Relaxed structures from a DFT study of the fcc Cu(111) / 7.5 F atoms per nm² / fcc Cu(111) junction

They can include metastable forms and reference structures, such as a clean host or a free molecule. Learned potentials proposed many of the starting structures, and made any amorphous part.

The stack (Cu116F5), relaxed in r2SCAN under constraints:
121
Lattice="8.7591 0 0 -4.3796 7.5856 0 0 0 32" pbc="T T F"
Cu 2.92 0 6.5
Cu 7.299 0 6.5
Cu 0.73 1.264 6.5
Cu 5.109 1.264 6.5
Cu -1.46 2.529 6.5
Cu 2.92 2.529 6.5
Cu 0.73 3.793 6.5
Cu 5.109 3.793 6.5
Cu -1.46 5.057 6.5
Cu 2.92 5.057 6.5
Cu -3.65 6.321 6.5
Cu 0.73 6.321 6.5
Cu 1.46 0 8.565
Cu 5.839 0 8.565
Cu -0.73 1.264 8.565
Cu 3.65 1.264 8.565
Cu 1.46 2.529 8.565
Cu 5.839 2.529 8.565
Cu -0.73 3.793 8.565
Cu 3.65 3.793 8.565
Cu -2.92 5.057 8.565
Cu 1.46 5.057 8.565
Cu -0.73 6.321 8.565
Cu 3.65 6.321 8.565
Cu 4.391 0.002 10.627
Cu 2.196 1.274 10.612
Cu 6.575 1.256 10.621
Cu 0.005 2.531 10.615
Cu 4.396 2.527 10.635
Cu -2.187 3.788 10.612
Cu 2.203 3.799 10.614
Cu 0.008 5.06 10.609
Cu -2.191 6.329 10.616
Cu 2.2 6.316 10.633
Cu -4.38 7.585 10.628
Cu 4.389 5.053 10.651
Cu -1.47 5.073 12.633
Cu 2.919 0.027 12.661
Cu 0.746 1.268 12.68
Cu 5.131 1.26 12.716
Cu -1.448 2.511 12.675
Cu 2.952 2.549 12.669
Cu 0.753 3.791 12.667
Cu 5.14 3.788 12.726
Cu 2.941 5.053 12.726
Cu -3.644 6.335 12.712
Cu 0.733 6.315 12.691
Cu 2.917 7.563 12.704
Cu -0.792 3.906 14.605
Cu 8.013 1.149 14.695
Cu 3.66 1.289 14.74
Cu 1.613 2.528 14.696
Cu 1.475 5.063 14.718
Cu -0.775 6.363 14.672
Cu 1.485 0.006 14.805
Cu 5.862 2.514 14.775
Cu 3.702 3.801 14.825
Cu -2.927 5.073 14.793
Cu 3.657 6.314 14.831
Cu 1.434 7.565 14.773
F 0.008 2.652 15.952
F 1.057 5.002 16.672
F 6.332 2.181 16.791
Cu -1.395 5.199 16.76
Cu 3.048 0.037 16.855
Cu 7.33 0.029 16.95
Cu 3.033 2.518 16.919
Cu 5.158 3.822 16.945
Cu -3.593 6.321 16.913
F 0.792 7.542 16.851
Cu 0.889 1.157 17.004
Cu 3.029 5.05 16.974
F -0.657 3.725 17.918
Cu 4.543 0.03 19.01
Cu 2.358 1.255 19.009
Cu 4.484 5.072 19.029
Cu -2.048 6.348 18.991
Cu -4.267 7.572 19.028
Cu 6.711 1.289 19.09
Cu 4.465 2.536 19.053
Cu 2.35 3.783 19.073
Cu 0.215 5.163 19.115
Cu 2.368 6.349 19.1
Cu 0.225 2.422 19.154
Cu -2.211 3.829 19.184
Cu 3.082 0.002 21.09
Cu 7.459 0.026 21.134
Cu 0.895 1.247 21.135
Cu 5.254 1.288 21.1
Cu -1.311 2.548 21.141
Cu 3.05 2.524 21.135
Cu 0.881 3.808 21.131
Cu -1.307 5.082 21.131
Cu 3.061 5.069 21.135
Cu -3.495 6.32 21.102
Cu 0.884 6.35 21.119
Cu 5.225 3.804 21.154
Cu 1.619 0.012 23.182
Cu 5.999 0.012 23.182
Cu -0.571 1.276 23.182
Cu 3.809 1.276 23.182
Cu 1.619 2.541 23.182
Cu 5.999 2.541 23.182
Cu -0.571 3.805 23.182
Cu 3.809 3.805 23.182
Cu -2.76 5.069 23.182
Cu 1.619 5.069 23.182
Cu -0.571 6.334 23.182
Cu 3.809 6.334 23.182
Cu 0.159 0.012 25.246
Cu 4.539 0.012 25.246
Cu 2.349 1.276 25.246
Cu 6.729 1.276 25.246
Cu 0.159 2.541 25.246
Cu 4.539 2.541 25.246
Cu -2.03 3.805 25.246
Cu 2.349 3.805 25.246
Cu 0.159 5.069 25.246
Cu 4.539 5.069 25.246
Cu -2.03 6.334 25.246
Cu 2.349 6.334 25.246

The stack (Cu117F5), relaxed in r2SCAN under constraints:
122
Lattice="8.7591 0 0 -4.3796 7.5856 0 0 0 32" pbc="T T F"
Cu 2.92 0 6.5
Cu 7.299 0 6.5
Cu 0.73 1.264 6.5
Cu 5.109 1.264 6.5
Cu -1.46 2.529 6.5
Cu 2.92 2.529 6.5
Cu 0.73 3.793 6.5
Cu 5.109 3.793 6.5
Cu -1.46 5.057 6.5
Cu 2.92 5.057 6.5
Cu -3.65 6.321 6.5
Cu 0.73 6.321 6.5
Cu 1.46 0 8.565
Cu 5.839 0 8.565
Cu -0.73 1.264 8.565
Cu 3.65 1.264 8.565
Cu 1.46 2.529 8.565
Cu 5.839 2.529 8.565
Cu -0.73 3.793 8.565
Cu 3.65 3.793 8.565
Cu -2.92 5.057 8.565
Cu 1.46 5.057 8.565
Cu -0.73 6.321 8.565
Cu 3.65 6.321 8.565
Cu -0.001 0.011 10.626
Cu 4.39 0.004 10.639
Cu 6.564 1.248 10.628
Cu 2.192 1.279 10.64
Cu 0.007 2.525 10.612
Cu 4.383 2.509 10.63
Cu 2.213 3.791 10.626
Cu 6.572 3.783 10.608
Cu 0.028 5.069 10.593
Cu 4.386 5.053 10.611
Cu -2.18 6.345 10.592
Cu 2.213 6.322 10.641
Cu -1.438 5.075 12.526
Cu 7.339 2.427 12.63
Cu 0.774 3.779 12.583
Cu 5.024 3.767 12.631
Cu 5.095 6.34 12.581
Cu 2.892 0.1 12.671
Cu 0.848 6.334 12.671
Cu 7.32 -0.001 12.781
Cu 0.741 1.257 12.751
Cu 5.122 1.261 12.754
Cu 2.931 2.535 12.78
Cu 2.927 5.052 12.754
F -2.142 3.841 13.988
F -0.711 6.333 14.014
F 0.169 3.852 14.541
F -3.296 5.849 14.538
Cu 5.858 0.011 14.908
Cu 1.503 0.129 14.949
Cu -0.718 1.253 14.901
Cu 3.668 1.273 14.91
Cu 1.543 2.458 14.941
Cu 3.654 3.787 14.9
Cu 3.57 6.347 14.944
Cu 5.773 2.398 14.989
Cu 1.572 5.151 14.953
F -1.423 5.093 16.015
Cu 0.005 0.044 17.041
Cu 4.416 0.041 17.039
Cu 2.22 1.304 17.046
Cu 6.599 1.258 17.027
Cu 4.377 2.539 17.029
Cu 2.242 3.809 17.04
Cu 2.228 6.356 17.046
Cu 0.028 2.518 17.069
Cu 6.521 3.693 17.123
Cu 4.375 5.064 17.069
Cu 0.161 5.086 17.165
Cu -2.229 6.462 17.164
Cu 1.47 0.044 19.149
Cu 5.864 0.009 19.122
Cu -0.723 1.291 19.131
Cu 3.664 1.277 19.123
Cu 5.851 2.528 19.134
Cu 1.485 2.565 19.119
Cu -0.705 3.81 19.142
Cu 3.688 3.802 19.132
Cu -2.898 5.075 19.142
Cu 1.512 5.077 19.149
Cu 3.69 6.349 19.119
Cu -0.7 6.351 19.155
Cu 2.934 0.023 21.205
Cu 7.317 0.019 21.189
Cu 0.742 1.292 21.187
Cu 5.123 1.28 21.188
Cu -1.448 2.55 21.201
Cu 2.934 2.549 21.189
Cu 0.748 3.814 21.203
Cu 5.128 3.81 21.202
Cu -1.444 5.078 21.2
Cu 2.943 5.078 21.188
Cu -3.633 6.344 21.204
Cu 0.749 6.343 21.205
Cu 0.008 0.021 23.253
Cu 4.387 0.021 23.253
Cu 2.197 1.285 23.253
Cu 6.577 1.285 23.253
Cu 0.008 2.55 23.253
Cu 4.387 2.55 23.253
Cu -2.182 3.814 23.253
Cu 2.197 3.814 23.253
Cu 0.008 5.078 23.253
Cu 4.387 5.078 23.253
Cu -2.182 6.342 23.253
Cu 2.197 6.342 23.253
Cu 1.467 0.021 25.317
Cu 5.847 0.021 25.317
Cu -0.722 1.285 25.317
Cu 3.657 1.285 25.317
Cu 1.467 2.55 25.317
Cu 5.847 2.55 25.317
Cu -0.722 3.814 25.317
Cu 3.657 3.814 25.317
Cu -2.912 5.078 25.317
Cu 1.467 5.078 25.317
Cu -0.722 6.342 25.317
Cu 3.657 6.342 25.317

The stack (Cu117F5), relaxed in r2SCAN under constraints:
122
Lattice="8.7591 0 0 -4.3796 7.5856 0 0 0 32" pbc="T T F"
Cu 2.92 0 6.5
Cu 7.299 0 6.5
Cu 0.73 1.264 6.5
Cu 5.109 1.264 6.5
Cu -1.46 2.529 6.5
Cu 2.92 2.529 6.5
Cu 0.73 3.793 6.5
Cu 5.109 3.793 6.5
Cu -1.46 5.057 6.5
Cu 2.92 5.057 6.5
Cu -3.65 6.321 6.5
Cu 0.73 6.321 6.5
Cu 1.46 0 8.565
Cu 5.839 0 8.565
Cu -0.73 1.264 8.565
Cu 3.65 1.264 8.565
Cu 1.46 2.529 8.565
Cu 5.839 2.529 8.565
Cu -0.73 3.793 8.565
Cu 3.65 3.793 8.565
Cu -2.92 5.057 8.565
Cu 1.46 5.057 8.565
Cu -0.73 6.321 8.565
Cu 3.65 6.321 8.565
Cu 4.379 0.017 10.638
Cu 2.183 1.241 10.627
Cu 6.566 1.281 10.636
Cu 0.004 2.513 10.627
Cu 4.392 2.521 10.615
Cu -2.157 3.795 10.628
Cu 2.204 3.779 10.601
Cu 4.394 5.045 10.602
Cu 0.017 5.062 10.619
Cu -2.167 6.316 10.626
Cu 2.183 6.347 10.604
Cu 4.379 7.581 10.617
Cu 2.885 5.135 12.542
Cu 2.887 2.401 12.623
Cu 0.723 3.769 12.589
Cu 5.248 3.77 12.625
Cu -3.609 6.324 12.587
Cu 7.335 0.088 12.664
Cu 0.655 6.342 12.666
Cu 0.735 1.234 12.751
Cu 5.119 1.267 12.752
Cu -1.435 2.526 12.781
Cu -1.42 5.048 12.756
Cu -1.454 7.57 12.782
F 3.629 3.832 13.906
F 2.173 6.372 14.11
F 1.327 3.824 14.546
F 4.788 5.819 14.545
Cu 4.383 0.007 14.907
Cu -0.029 0.101 14.948
Cu 2.196 1.231 14.905
Cu 6.568 1.266 14.909
Cu -0.056 2.434 14.945
Cu -2.16 3.774 14.904
Cu -2.077 6.326 14.947
Cu 4.456 2.406 14.993
Cu -0.068 5.138 14.953
F 2.924 5.045 16.014
Cu 1.478 0.017 17.041
Cu 5.829 0.014 17.043
Cu 3.646 1.232 17.026
Cu -0.736 1.277 17.046
Cu 5.868 2.513 17.027
Cu -0.754 3.785 17.04
Cu -0.74 6.33 17.047
Cu 1.456 2.492 17.074
Cu 3.726 3.662 17.139
Cu -2.889 5.04 17.071
Cu 1.332 5.06 17.165
Cu 3.711 6.432 17.164
Cu 0.012 0.017 19.15
Cu 2.206 1.264 19.132
Cu 6.578 1.251 19.124
Cu -0.003 2.538 19.121
Cu 4.392 2.499 19.141
Cu 2.187 3.783 19.147
Cu 6.554 3.775 19.132
Cu 4.381 5.049 19.147
Cu -0.028 5.051 19.149
Cu -2.207 6.323 19.12
Cu -0.002 7.568 19.124
Cu 2.183 6.324 19.157
Cu 0.737 1.266 21.189
Cu 5.116 1.253 21.192
Cu -1.455 2.523 21.191
Cu 2.927 2.523 21.204
Cu 0.731 3.788 21.206
Cu 5.111 3.784 21.205
Cu -1.463 5.051 21.189
Cu 2.923 5.051 21.203
Cu -3.646 6.318 21.206
Cu 0.73 6.316 21.207
Cu -1.458 7.578 21.19
Cu 2.925 7.582 21.206
Cu -0.721 1.259 23.255
Cu 3.658 1.259 23.255
Cu 1.468 2.523 23.255
Cu 5.848 2.523 23.255
Cu -0.721 3.788 23.255
Cu 3.658 3.788 23.255
Cu -2.911 5.052 23.255
Cu 1.468 5.052 23.255
Cu -0.721 6.316 23.255
Cu 3.658 6.316 23.255
Cu -2.911 7.58 23.255
Cu 1.468 7.58 23.255
Cu 2.198 1.259 25.32
Cu 6.578 1.259 25.32
Cu 0.009 2.523 25.32
Cu 4.388 2.523 25.32
Cu -2.181 3.788 25.32
Cu 2.198 3.788 25.32
Cu 0.009 5.052 25.32
Cu 4.388 5.052 25.32
Cu -2.181 6.316 25.32
Cu 2.198 6.316 25.32
Cu -4.371 7.58 25.32
Cu 0.009 7.58 25.32

The stack (Cu114F5), relaxed in r2SCAN under constraints:
119
Lattice="8.7591 0 0 -4.3796 7.5856 0 0 0 32" pbc="T T F"
Cu 2.92 0 6.5
Cu 7.299 0 6.5
Cu 0.73 1.264 6.5
Cu 5.109 1.264 6.5
Cu -1.46 2.529 6.5
Cu 2.92 2.529 6.5
Cu 0.73 3.793 6.5
Cu 5.109 3.793 6.5
Cu -1.46 5.057 6.5
Cu 2.92 5.057 6.5
Cu -3.65 6.321 6.5
Cu 0.73 6.321 6.5
Cu 1.46 0 8.565
Cu 5.839 0 8.565
Cu -0.73 1.264 8.565
Cu 3.65 1.264 8.565
Cu 1.46 2.529 8.565
Cu 5.839 2.529 8.565
Cu -0.73 3.793 8.565
Cu 3.65 3.793 8.565
Cu -2.92 5.057 8.565
Cu 1.46 5.057 8.565
Cu -0.73 6.321 8.565
Cu 3.65 6.321 8.565
Cu 4.382 0.011 10.609
Cu 2.209 1.263 10.604
Cu 6.58 1.275 10.628
Cu 0.006 2.529 10.62
Cu 4.387 2.513 10.645
Cu -2.184 3.782 10.63
Cu 2.208 3.798 10.623
Cu 4.385 5.045 10.631
Cu 0.006 5.063 10.622
Cu -2.18 6.319 10.596
Cu 2.2 6.32 10.619
Cu -4.365 7.579 10.616
Cu 7.341 0.016 12.644
Cu 0.754 1.259 12.64
Cu 0.748 3.809 12.647
Cu 0.732 6.332 12.647
Cu 5.154 1.222 12.724
Cu -1.416 2.529 12.715
Cu 2.908 2.53 12.691
Cu 5.125 3.776 12.696
Cu -1.455 5.048 12.66
Cu 2.925 5.077 12.691
Cu -3.631 6.305 12.661
Cu -1.456 7.581 12.663
Cu 1.397 2.507 14.732
Cu 5.839 5.015 14.733
Cu -0.769 6.368 14.682
Cu 1.59 7.462 14.743
Cu -2.904 7.559 14.691
Cu 3.644 1.234 14.762
Cu 5.788 2.469 14.763
Cu 3.652 3.714 14.751
F 2.654 5.552 14.798
F -0.836 2.49 14.916
F 0.183 4.865 15.516
F 8.435 0.001 15.665
F 1.69 6.961 16.737
Cu 5.067 1.246 16.837
Cu 2.905 2.5 16.82
Cu 5.078 3.758 16.814
Cu -1.486 7.548 16.841
Cu 0.744 1.246 16.908
Cu 7.278 2.491 16.883
Cu -1.503 5.035 16.856
Cu 2.861 5.113 16.853
Cu 5.115 6.229 16.869
Cu 0.783 3.709 16.983
Cu 3.652 1.201 18.901
Cu 8.022 1.206 18.917
Cu 1.458 2.463 18.934
Cu 5.834 2.465 18.89
Cu -0.745 3.741 18.92
Cu 3.624 3.774 18.874
Cu 5.837 5.005 18.899
Cu -0.725 6.266 18.904
Cu 3.662 6.273 18.939
Cu -2.92 7.524 18.927
Cu 1.469 7.514 18.892
Cu 1.454 5.003 18.969
Cu 4.378 2.482 20.948
Cu 2.2 1.207 20.978
Cu 6.567 1.205 20.962
Cu 0.001 2.474 20.991
Cu 2.197 3.727 20.987
Cu 6.563 3.735 20.971
Cu -0.004 4.997 20.977
Cu 4.391 4.994 20.977
Cu -2.185 6.264 20.982
Cu 2.196 6.271 20.976
Cu 0.008 7.528 20.96
Cu 4.386 7.533 20.977
Cu 0.742 1.207 23.031
Cu 5.122 1.207 23.031
Cu 2.932 2.471 23.031
Cu 7.311 2.471 23.031
Cu 0.742 3.735 23.031
Cu 5.122 3.735 23.031
Cu -1.448 4.999 23.031
Cu 2.932 4.999 23.031
Cu 0.742 6.264 23.031
Cu 5.122 6.264 23.031
Cu -1.448 7.528 23.031
Cu 2.932 7.528 23.031
Cu 3.662 1.207 25.095
Cu 8.041 1.207 25.095
Cu 1.472 2.471 25.095
Cu 5.852 2.471 25.095
Cu -0.718 3.735 25.095
Cu 3.662 3.735 25.095
Cu 1.472 4.999 25.095
Cu 5.852 4.999 25.095
Cu -0.718 6.264 25.095
Cu 3.662 6.264 25.095
Cu -2.908 7.528 25.095
Cu 1.472 7.528 25.095

The stack (Cu114F5), relaxed in r2SCAN under constraints:
119
Lattice="8.7591 0 0 -4.3796 7.5856 0 0 0 32" pbc="T T F"
Cu 2.92 0 6.5
Cu 7.299 0 6.5
Cu 0.73 1.264 6.5
Cu 5.109 1.264 6.5
Cu -1.46 2.529 6.5
Cu 2.92 2.529 6.5
Cu 0.73 3.793 6.5
Cu 5.109 3.793 6.5
Cu -1.46 5.057 6.5
Cu 2.92 5.057 6.5
Cu -3.65 6.321 6.5
Cu 0.73 6.321 6.5
Cu 1.46 0 8.565
Cu 5.839 0 8.565
Cu -0.73 1.264 8.565
Cu 3.65 1.264 8.565
Cu 1.46 2.529 8.565
Cu 5.839 2.529 8.565
Cu -0.73 3.793 8.565
Cu 3.65 3.793 8.565
Cu -2.92 5.057 8.565
Cu 1.46 5.057 8.565
Cu -0.73 6.321 8.565
Cu 3.65 6.321 8.565
Cu 2.201 1.268 10.622
Cu 6.577 1.251 10.607
Cu 0.009 2.534 10.607
Cu 4.384 2.541 10.614
Cu 2.199 3.804 10.621
Cu 6.562 3.8 10.62
Cu -0.007 5.056 10.624
Cu 4.379 5.061 10.638
Cu -2.196 6.319 10.623
Cu 2.19 6.312 10.633
Cu -4.373 7.577 10.626
Cu 0.002 7.577 10.608
Cu 5.104 1.263 12.625
Cu -1.455 2.525 12.627
Cu 0.735 1.271 12.658
Cu 2.929 2.546 12.688
Cu 0.753 3.801 12.67
Cu 5.108 3.803 12.723
Cu -1.47 5.059 12.706
Cu 2.941 5.055 12.739
Cu -3.636 6.31 12.731
Cu 0.726 6.318 12.693
Cu -1.457 7.573 12.666
Cu 2.932 7.573 12.692
Cu 1.449 0.045 14.718
Cu 5.8 0.039 14.702
Cu 3.637 1.248 14.682
Cu -0.744 1.29 14.721
Cu 1.456 2.523 14.747
Cu 5.846 2.481 14.661
Cu -0.709 3.763 14.662
Cu 1.46 5.068 14.72
Cu -0.751 6.33 14.744
Cu 3.652 3.762 14.807
Cu 5.846 5.039 14.816
Cu 3.658 6.347 14.766
Cu 7.063 0.228 16.787
Cu 2.75 0.277 16.787
Cu 0.628 1.375 16.792
Cu 4.963 1.478 16.789
Cu 7.187 2.682 16.789
F 3.656 3.35 16.776
Cu 0.586 3.79 16.79
F 6.059 4.489 16.771
F 1.771 5.37 16.762
F -0.663 6.053 16.766
F 4.097 6.317 16.778
Cu 3.623 3.784 18.75
Cu 5.834 5.056 18.741
Cu 1.422 0.052 18.843
Cu 7.981 1.314 18.849
Cu 1.425 2.541 18.83
Cu 1.455 5.103 18.835
Cu -0.755 6.351 18.809
Cu 3.64 6.369 18.806
Cu 5.775 0.07 18.858
Cu 3.594 1.273 18.877
Cu 5.811 2.525 18.899
Cu -0.727 3.801 18.898
Cu 2.179 3.817 20.845
Cu 4.36 5.069 20.805
Cu -2.222 6.326 20.838
Cu 4.347 0.011 20.893
Cu 8.732 0.017 20.877
Cu 2.156 1.287 20.904
Cu 6.549 1.289 20.92
Cu -0.018 2.546 20.913
Cu 4.341 2.559 20.881
Cu 6.543 3.827 20.875
Cu -0.01 5.094 20.873
Cu 2.18 6.35 20.856
Cu 2.906 0.021 22.93
Cu 7.286 0.021 22.93
Cu 0.716 1.285 22.93
Cu 5.096 1.285 22.93
Cu 2.906 2.55 22.93
Cu 7.286 2.55 22.93
Cu 0.717 3.814 22.93
Cu 5.096 3.814 22.93
Cu -1.473 5.078 22.93
Cu 2.906 5.078 22.93
Cu 0.716 6.343 22.93
Cu 5.096 6.343 22.93
Cu 1.446 0.021 24.995
Cu 5.826 0.021 24.995
Cu 3.636 1.285 24.995
Cu 8.016 1.285 24.995
Cu 1.446 2.55 24.995
Cu 5.826 2.55 24.995
Cu -0.743 3.814 24.995
Cu 3.636 3.814 24.995
Cu 1.446 5.078 24.995
Cu 5.826 5.078 24.995
Cu -0.743 6.343 24.995
Cu 3.636 6.343 24.995

The stack (Cu120F5), relaxed in r2SCAN under constraints:
125
Lattice="8.7591 0 0 -4.3796 7.5856 0 0 0 32" pbc="T T F"
Cu 2.92 0 6.5
Cu 7.299 0 6.5
Cu 0.73 1.264 6.5
Cu 5.109 1.264 6.5
Cu -1.46 2.529 6.5
Cu 2.92 2.529 6.5
Cu 0.73 3.793 6.5
Cu 5.109 3.793 6.5
Cu -1.46 5.057 6.5
Cu 2.92 5.057 6.5
Cu -3.65 6.321 6.5
Cu 0.73 6.321 6.5
Cu 1.46 0 8.565
Cu 5.839 0 8.565
Cu -0.73 1.264 8.565
Cu 3.65 1.264 8.565
Cu 1.46 2.529 8.565
Cu 5.839 2.529 8.565
Cu -0.73 3.793 8.565
Cu 3.65 3.793 8.565
Cu -2.92 5.057 8.565
Cu 1.46 5.057 8.565
Cu -0.73 6.321 8.565
Cu 3.65 6.321 8.565
Cu 0.022 0.011 10.624
Cu 4.392 0 10.602
Cu 2.187 1.261 10.624
Cu 6.587 1.279 10.624
Cu 4.376 2.529 10.609
Cu -2.172 3.778 10.624
Cu 2.187 3.796 10.624
Cu 0.022 5.046 10.624
Cu 4.392 5.057 10.602
Cu -2.17 6.308 10.609
Cu 2.209 6.335 10.609
Cu 0.013 2.529 10.696
Cu 5.124 1.284 12.65
Cu 5.124 3.774 12.65
Cu 2.927 5.072 12.65
Cu -1.453 7.571 12.65
Cu 7.346 0.044 12.669
Cu 2.888 2.529 12.667
Cu -1.413 5.014 12.67
Cu -3.61 6.325 12.651
Cu 0.769 6.319 12.652
Cu 0.74 1.283 12.79
Cu -1.42 2.529 12.791
Cu 0.74 3.775 12.79
Cu 5.899 0.071 14.605
Cu 3.587 1.267 14.603
Cu 3.587 3.792 14.603
Cu -2.861 4.987 14.606
Cu -0.673 6.252 14.606
Cu 3.707 6.392 14.605
Cu 1.425 0.091 14.749
Cu 1.425 4.967 14.75
Cu 5.962 2.529 14.756
Cu -0.701 1.284 15.119
Cu 1.456 2.529 15.141
Cu -0.701 3.775 15.117
F 4.376 0.002 16.233
F 4.387 2.533 16.233
F 4.376 5.064 16.233
F -2.188 6.318 16.229
F 2.189 6.331 16.229
Cu 0.715 1.286 17.345
Cu -1.441 2.532 17.322
Cu 0.715 3.778 17.343
Cu 7.349 0.093 17.713
Cu 2.81 2.532 17.706
Cu -1.41 4.971 17.714
Cu 2.874 0.073 17.857
Cu 5.187 1.269 17.86
Cu 5.188 3.795 17.86
Cu 2.874 4.991 17.857
Cu 0.688 6.254 17.857
Cu -3.692 6.395 17.857
Cu -0.726 1.286 19.672
Cu 1.434 2.532 19.672
Cu -0.726 3.777 19.673
Cu 1.428 0.047 19.793
Cu 3.65 1.287 19.813
Cu 5.885 2.532 19.797
Cu 3.65 3.777 19.813
Cu 1.428 5.016 19.793
Cu -2.913 5.075 19.813
Cu -0.755 6.322 19.811
Cu 3.624 6.327 19.811
Cu 1.467 7.574 19.813
Cu -0.008 0.014 21.839
Cu 2.186 1.282 21.838
Cu 6.586 1.264 21.84
Cu 0.001 2.532 21.767
Cu -2.173 3.799 21.84
Cu 2.186 3.781 21.838
Cu -0.008 5.049 21.839
Cu 4.381 0.003 21.861
Cu 4.397 2.532 21.854
Cu 4.381 5.06 21.861
Cu -2.195 6.338 21.854
Cu 2.184 6.311 21.854
Cu 2.933 0.003 23.898
Cu 7.313 0.003 23.898
Cu 0.743 1.267 23.898
Cu 5.123 1.267 23.898
Cu -1.446 2.531 23.898
Cu 2.933 2.531 23.898
Cu 0.743 3.796 23.898
Cu 5.123 3.796 23.898
Cu -1.446 5.06 23.898
Cu 2.933 5.06 23.898
Cu -3.636 6.324 23.898
Cu 0.743 6.324 23.898
Cu 1.473 0.003 25.963
Cu 5.853 0.003 25.963
Cu -0.717 1.267 25.963
Cu 3.663 1.267 25.963
Cu 1.473 2.531 25.963
Cu 5.853 2.531 25.963
Cu -0.717 3.796 25.963
Cu 3.663 3.796 25.963
Cu -2.906 5.06 25.963
Cu 1.473 5.06 25.963
Cu -0.717 6.324 25.963
Cu 3.663 6.324 25.963

One of the parted halves (Cu60F2), relaxed in r2SCAN with the first 24 atoms held:
62
Lattice="8.7591 0 0 -4.3796 7.5856 0 0 0 32" pbc="T T F"
Cu 2.92 0 6.5
Cu 7.299 0 6.5
Cu 0.73 1.264 6.5
Cu 5.109 1.264 6.5
Cu -1.46 2.529 6.5
Cu 2.92 2.529 6.5
Cu 0.73 3.793 6.5
Cu 5.109 3.793 6.5
Cu -1.46 5.057 6.5
Cu 2.92 5.057 6.5
Cu -3.65 6.321 6.5
Cu 0.73 6.321 6.5
Cu 1.46 0 8.565
Cu 5.839 0 8.565
Cu -0.73 1.264 8.565
Cu 3.65 1.264 8.565
Cu 1.46 2.529 8.565
Cu 5.839 2.529 8.565
Cu -0.73 3.793 8.565
Cu 3.65 3.793 8.565
Cu -2.92 5.057 8.565
Cu 1.46 5.057 8.565
Cu -0.73 6.321 8.565
Cu 3.65 6.321 8.565
Cu 0.014 0.005 10.626
Cu 2.199 1.264 10.618
Cu 6.576 1.264 10.612
Cu 0.014 2.524 10.626
Cu 4.386 2.538 10.627
Cu -2.193 3.798 10.626
Cu 2.196 3.793 10.621
Cu 0.004 5.053 10.62
Cu 4.384 5.061 10.62
Cu -2.183 6.322 10.621
Cu 2.187 6.316 10.626
Cu 0.006 7.576 10.627
Cu 7.308 0.001 12.647
Cu 5.119 1.264 12.647
Cu -1.452 2.528 12.647
Cu 0.758 1.264 12.723
Cu 2.922 2.535 12.683
Cu 0.747 3.794 12.684
Cu 5.108 3.809 12.72
Cu 2.925 5.049 12.684
Cu -1.455 5.065 12.683
Cu -3.632 6.32 12.685
Cu 0.728 6.306 12.72
Cu -1.457 7.579 12.683
Cu 5.859 0.022 14.703
Cu 3.692 1.265 14.661
Cu 8.01 1.264 14.703
Cu 5.858 2.507 14.703
Cu -0.743 3.761 14.66
Cu 3.637 6.353 14.661
Cu 1.433 0.037 14.761
Cu 1.432 2.492 14.76
Cu 3.706 3.784 14.757
Cu 5.828 5.011 14.758
Cu 1.447 5.104 14.756
Cu -0.674 6.331 14.754
F 2.198 3.797 16.156
F -2.174 6.319 16.156

One of the parted halves (Cu55F3), relaxed in r2SCAN with the first 24 atoms held:
58
Lattice="8.7591 0 0 -4.3796 7.5856 0 0 0 32" pbc="T T F"
Cu 4.373 0.007 22.996
Cu 8.753 0.007 22.996
Cu 2.184 1.271 22.996
Cu 6.563 1.271 22.996
Cu -0.006 2.536 22.996
Cu 4.373 2.536 22.996
Cu 2.184 3.8 22.996
Cu 6.563 3.8 22.996
Cu -0.006 5.064 22.996
Cu 4.373 5.064 22.996
Cu -2.196 6.328 22.996
Cu 2.184 6.328 22.996
Cu 1.454 0.007 25.061
Cu 5.833 0.007 25.061
Cu 3.643 1.271 25.061
Cu 8.023 1.271 25.061
Cu 1.454 2.536 25.061
Cu 5.833 2.536 25.061
Cu -0.736 3.8 25.061
Cu 3.643 3.8 25.061
Cu 1.454 5.064 25.061
Cu 5.833 5.064 25.061
Cu -0.736 6.328 25.061
Cu 3.643 6.328 25.061
F 3.874 3.791 15.543
F 7.198 0.053 15.578
F -1.473 5.104 15.685
Cu 6.512 1.324 16.927
Cu 4.382 2.564 16.918
Cu -2.102 3.76 16.898
Cu 4.322 5.088 16.908
Cu -2.217 6.368 16.909
Cu -4.358 7.58 16.919
Cu 2.112 6.303 16.968
Cu 1.487 0.031 18.84
Cu 3.659 1.243 18.831
Cu 5.821 0.003 18.91
Cu -0.706 1.314 18.886
Cu 1.483 2.523 18.851
Cu 5.845 2.542 18.878
Cu -0.69 3.796 18.903
Cu 3.621 3.791 18.925
Cu 1.465 5.04 18.883
Cu -2.904 5.078 18.898
Cu -0.683 6.316 18.868
Cu 3.648 6.331 18.908
Cu 2.924 0.001 20.918
Cu 7.303 0.02 20.947
Cu 0.736 1.264 20.927
Cu 5.108 1.276 20.944
Cu 2.922 2.52 20.932
Cu 0.744 3.792 20.933
Cu 5.115 3.807 20.944
Cu -1.454 5.064 20.939
Cu -1.466 2.538 20.951
Cu 2.928 5.068 20.961
Cu -3.649 6.336 20.952
Cu 0.733 6.326 20.951
